Relaxed structures: La3Si3Sb

In La3Si3Sb, one Sb atom in 4 was replaced by Sn or Pb. All runs used one cell of 28 atoms, in which the atoms and the lattice relaxed.

Sn substituting for Sb in La3Si3Sb (P-6m2), 1 in 4, relaxed in LDA (GPAW):
{"group": "P-6m2", "cell": {"a": 9.228, "c": 9.935}, "sites": [["La", "1f", "2/3", "1/3", 0.5], ["La", "2h", "1/3", "2/3", 0.2037], ["La", "3k", 0.1657, 0.3314, 0.5], ["La", "6n", 0.3355, 0.1678, 0.2039], ["Sb", "3j", 0.0026, 0.5013, 0], ["Si", "1e", "2/3", "1/3", 0], ["Si", "2g", 0, 0, 0.3666], ["Si", "3j", 0.1635, 0.327, 0], ["Si", "6n", 0.0008, 0.5004, 0.3714], ["Sn", "1a", 0, 0, 0]]}
